Relaxed structures: P63/mmc Cd(0001) on F-43m BP(110)

13 cells of Cd(0001) on 7 of BP(110), with [5-4-10] along [1-11]; the film is strained by +2.2% and −0.8% in the plane and −1.9% along its normal. The learned potential PET-MAD placed the film on the substrate, for up to three pairs of terminations. DFT then relaxed up to 6 Å on each side of the interface, with the rest of the substrate held and the rest of the film rigid, and the same atoms of each slab alone.

The interface (B98Cd65P98), relaxed in r2SCAN+rVV10:
261
Lattice="-6.4021 4.527 0 -9.6031 -9.0539 0 0 0 48" pbc="T T F"
P -9.603 -7.967 6.982
P -12.804 -3.44 6.982
P -9.603 -3.44 6.982
P -6.402 -3.44 6.982
P -9.603 1.087 6.982
P -6.402 1.087 6.982
P -3.201 1.087 6.982
B -11.203 -7.024 7.452
B -8.002 -7.024 7.452
B -11.203 -2.498 7.452
B -8.002 -2.498 7.452
B -4.801 -2.498 7.452
B -8.002 2.029 7.452
B -4.801 2.029 7.452
B -9.603 -9.05 8.7
P -14.405 -5.627 8.723
P -11.203 -5.627 8.723
P -8.002 -5.627 8.723
B -12.804 -4.523 8.7
B -9.603 -4.523 8.7
B -6.402 -4.523 8.7
P -11.203 -1.1 8.723
P -8.002 -1.1 8.723
P -4.801 -1.1 8.723
P -1.6 -1.1 8.723
B -9.603 0.004 8.7
B -6.402 0.004 8.7
B -3.201 0.004 8.7
P -9.602 -7.926 10.32
B -11.203 -6.792 10.333
B -8.002 -6.792 10.333
P -12.803 -3.399 10.32
P -9.602 -3.399 10.32
P -6.401 -3.399 10.32
B -11.203 -2.265 10.333
B -8.002 -2.265 10.333
B -4.801 -2.265 10.333
P -9.602 1.128 10.32
P -6.401 1.128 10.32
P -3.2 1.128 10.32
B -8.002 2.262 10.333
B -4.801 2.262 10.333
P -11.204 -5.659 11.927
P -8.003 -5.659 11.927
B -12.804 -4.527 11.927
B -9.603 -4.527 11.927
B -6.402 -4.527 11.927
P -11.204 -1.132 11.927
P -8.003 -1.132 11.927
P -4.802 -1.132 11.927
P -1.601 -1.132 11.927
B -9.603 0 11.927
B -6.402 0 11.927
B -3.201 0 11.927
B 0 0 11.927
P -4.802 3.395 11.927
P -9.603 -7.922 13.527
B -11.204 -6.79 13.527
B -8.003 -6.79 13.527
P -12.804 -3.395 13.527
P -9.603 -3.395 13.527
P -6.402 -3.395 13.527
B -11.204 -2.264 13.527
B -8.003 -2.263 13.527
B -4.802 -2.264 13.527
P -9.603 1.132 13.527
P -6.402 1.132 13.527
P -3.201 1.132 13.527
B -8.003 2.264 13.527
B -4.802 2.264 13.527
P -11.204 -5.659 15.128
P -8.003 -5.659 15.128
B -12.804 -4.527 15.128
B -9.603 -4.527 15.128
B -6.402 -4.527 15.128
P -11.204 -1.132 15.128
P -8.003 -1.132 15.128
P -4.802 -1.132 15.128
P -1.601 -1.132 15.128
B -9.603 0 15.128
B -6.402 0 15.128
B -3.201 0 15.128
B 0 0 15.128
P -4.802 3.395 15.128
P -9.603 -7.922 16.728
B -11.204 -6.79 16.728
B -8.003 -6.79 16.728
P -12.804 -3.395 16.728
P -9.603 -3.395 16.728
P -6.402 -3.395 16.728
B -11.204 -2.264 16.728
B -8.003 -2.263 16.728
B -4.802 -2.264 16.728
P -9.603 1.132 16.728
P -6.402 1.132 16.728
P -3.201 1.132 16.728
B -8.003 2.264 16.728
B -4.802 2.264 16.728
P -11.204 -5.659 18.329
P -8.003 -5.659 18.329
B -12.804 -4.527 18.329
B -9.603 -4.527 18.329
B -6.402 -4.527 18.329
P -11.204 -1.132 18.329
P -8.003 -1.132 18.329
P -4.802 -1.132 18.329
P -1.601 -1.132 18.329
B -9.603 0 18.329
B -6.402 0 18.329
B -3.201 0 18.329
B 0 0 18.329
P -4.802 3.395 18.329
P -9.603 -7.922 19.929
B -11.204 -6.79 19.929
B -8.003 -6.79 19.929
P -12.804 -3.395 19.929
P -9.603 -3.395 19.929
P -6.402 -3.395 19.929
B -11.204 -2.264 19.929
B -8.003 -2.263 19.929
B -4.802 -2.264 19.929
P -9.603 1.132 19.929
P -6.402 1.132 19.929
P -3.201 1.132 19.929
B -8.003 2.264 19.929
B -4.802 2.264 19.929
P -11.204 -5.659 21.53
P -8.003 -5.659 21.53
B -12.804 -4.527 21.53
B -9.603 -4.527 21.53
B -6.402 -4.527 21.53
P -11.204 -1.132 21.53
P -8.003 -1.132 21.53
P -4.802 -1.132 21.53
P -1.601 -1.132 21.53
B -9.603 0 21.53
B -6.402 0 21.53
B -3.201 0 21.53
B 0 0 21.53
P -4.802 3.395 21.53
P -9.601 -7.919 23.135
B -11.201 -6.79 23.126
B -8.001 -6.788 23.132
P -12.802 -3.394 23.139
P -9.604 -3.395 23.139
P -6.405 -3.397 23.134
B -11.204 -2.261 23.137
B -8.005 -2.263 23.135
B -4.805 -2.265 23.125
P -9.607 1.131 23.129
P -6.405 1.133 23.129
P -3.2 1.135 23.128
B -8.004 2.261 23.122
B -4.801 2.261 23.12
P -14.398 -5.659 24.719
P -11.196 -5.66 24.73
P -7.999 -5.66 24.74
B -12.796 -4.532 24.743
B -9.599 -4.526 24.748
B -6.404 -4.524 24.741
P -11.208 -1.133 24.747
P -8.012 -1.131 24.742
P -4.809 -1.13 24.724
P -1.601 -1.131 24.722
B -9.609 0 24.727
B -6.41 -0.006 24.722
B -3.203 -0.01 24.719
B -6.397 4.516 24.731
B -11.194 -6.826 26.297
B -7.989 -6.812 26.328
P -6.414 -3.378 26.347
B -4.816 -2.264 26.311
P -9.618 1.146 26.322
P -6.406 1.13 26.329
P -3.193 1.126 26.33
B -8.011 2.249 26.297
B -4.801 2.229 26.275
P -9.586 -7.922 26.355
P -12.79 -3.391 26.37
P -9.602 -3.385 26.371
B -11.199 -2.27 26.355
B -8.011 -2.261 26.351
B -12.778 -4.637 27.839
B -6.389 4.411 27.825
P -11.172 -5.678 27.892
P -7.984 -5.656 27.909
B -9.588 -4.605 27.86
B -6.406 -4.555 27.867
P -11.21 -1.098 27.931
P -8.023 -1.101 27.947
P -4.807 -1.135 27.927
P -1.596 -1.14 27.919
B -3.212 -0.059 27.859
B -9.62 -0.007 27.863
B -6.416 -0.034 27.88
P -4.772 3.375 27.882
Cd -3.785 -3.1 29.671
Cd -7.223 1.487 29.67
Cd -4.237 1.567 29.651
Cd -10.912 -7.084 30.019
Cd -6.679 -3.526 29.973
Cd -7.965 -6.729 30.232
Cd -9.593 -4.054 30.221
Cd -12.606 -4.487 30.355
Cd -11.43 -1.773 30.406
Cd -6.011 4.24 30.48
Cd -8.523 -1.23 30.555
Cd -5.572 -0.852 30.743
Cd -2.588 -0.55 30.729
Cd -5.853 2.143 32.49
Cd -12.506 -6.505 32.64
Cd -8.843 1.863 32.72
Cd -9.57 -6.096 32.779
Cd -6.649 -5.706 32.878
Cd -5.393 -2.937 32.944
Cd -8.338 -3.281 33.01
Cd -11.286 -3.668 33.126
Cd -10.122 -0.823 33.057
Cd -14.217 -4.042 33.164
Cd -7.142 -0.454 33.273
Cd -4.124 -0.11 33.344
Cd -1.131 0.161 33.285
Cd -10.919 -7.086 35.834
Cd -7.964 -6.738 35.834
Cd -12.643 -4.649 35.834
Cd -9.688 -4.301 35.834
Cd -6.733 -3.952 35.834
Cd -11.412 -1.863 35.834
Cd -8.457 -1.515 35.834
Cd -5.502 -1.166 35.834
Cd -2.547 -0.818 35.834
Cd -10.18 0.923 35.834
Cd -7.226 1.271 35.834
Cd -4.271 1.619 35.834
Cd -5.994 4.057 35.834
Cd -12.458 -6.402 38.511
Cd -9.503 -6.054 38.511
Cd -6.548 -5.706 38.511
Cd -14.181 -3.965 38.511
Cd -11.227 -3.617 38.511
Cd -8.272 -3.268 38.511
Cd -5.317 -2.92 38.511
Cd -9.995 -0.831 38.511
Cd -7.041 -0.482 38.511
Cd -4.086 -0.134 38.511
Cd -1.131 0.214 38.511
Cd -8.764 1.955 38.511
Cd -5.81 2.303 38.511
Cd -10.932 -7.079 41.287
Cd -7.977 -6.731 41.287
Cd -12.655 -4.641 41.287
Cd -9.701 -4.293 41.287
Cd -6.746 -3.945 41.287
Cd -11.424 -1.856 41.287
Cd -8.469 -1.507 41.287
Cd -5.515 -1.159 41.287
Cd -2.56 -0.811 41.287
Cd -10.193 0.93 41.287
Cd -7.238 1.279 41.287
Cd -4.283 1.627 41.287
Cd -6.007 4.064 41.287

The strained slab of P63/mmc Cd(0001) alone (Cd65), relaxed in r2SCAN+rVV10:
65
Lattice="-6.4021 4.527 0 -9.6031 -9.0539 0 0 0 24" pbc="T T F"
Cd -10.994 -7.098 6.541
Cd -8.038 -6.75 6.543
Cd -12.717 -4.661 6.539
Cd -9.763 -4.312 6.545
Cd -6.808 -3.964 6.536
Cd -3.853 -3.616 6.545
Cd -11.486 -1.874 6.537
Cd -8.531 -1.526 6.54
Cd -5.577 -1.178 6.543
Cd -2.622 -0.83 6.541
Cd -7.3 1.26 6.538
Cd -4.346 1.608 6.541
Cd -6.069 4.045 6.539
Cd -12.536 -6.395 9.35
Cd -9.582 -6.047 9.348
Cd -6.627 -5.698 9.347
Cd -14.259 -3.958 9.349
Cd -8.35 -3.261 9.347
Cd -5.395 -2.913 9.348
Cd -10.074 -0.824 9.349
Cd -7.119 -0.475 9.349
Cd -4.164 -0.127 9.348
Cd -1.209 0.221 9.346
Cd -8.842 1.962 9.348
Cd -5.888 2.311 9.349
Cd -11.305 -3.609 9.351
Cd -10.972 -7.09 12.005
Cd -8.018 -6.742 12.005
Cd -12.696 -4.652 12.005
Cd -9.741 -4.304 12.005
Cd -6.786 -3.956 12.005
Cd -3.832 -3.608 12.005
Cd -11.465 -1.867 12.005
Cd -8.51 -1.518 12.005
Cd -5.555 -1.17 12.005
Cd -2.6 -0.822 12.005
Cd -7.279 1.268 12.005
Cd -4.324 1.616 12.005
Cd -6.048 4.053 12.005
Cd -12.511 -6.406 14.682
Cd -9.556 -6.058 14.682
Cd -6.601 -5.71 14.682
Cd -14.235 -3.969 14.682
Cd -11.28 -3.62 14.682
Cd -8.325 -3.272 14.682
Cd -5.37 -2.924 14.682
Cd -10.049 -0.834 14.682
Cd -7.094 -0.486 14.682
Cd -4.139 -0.138 14.682
Cd -1.184 0.21 14.682
Cd -8.818 1.951 14.682
Cd -5.863 2.3 14.682
Cd -10.985 -7.083 17.458
Cd -8.03 -6.734 17.458
Cd -12.709 -4.645 17.458
Cd -9.754 -4.297 17.458
Cd -6.799 -3.949 17.458
Cd -3.844 -3.6 17.458
Cd -11.477 -1.859 17.458
Cd -8.523 -1.511 17.458
Cd -5.568 -1.163 17.458
Cd -2.613 -0.815 17.458
Cd -7.292 1.275 17.458
Cd -4.337 1.623 17.458
Cd -6.06 4.061 17.458
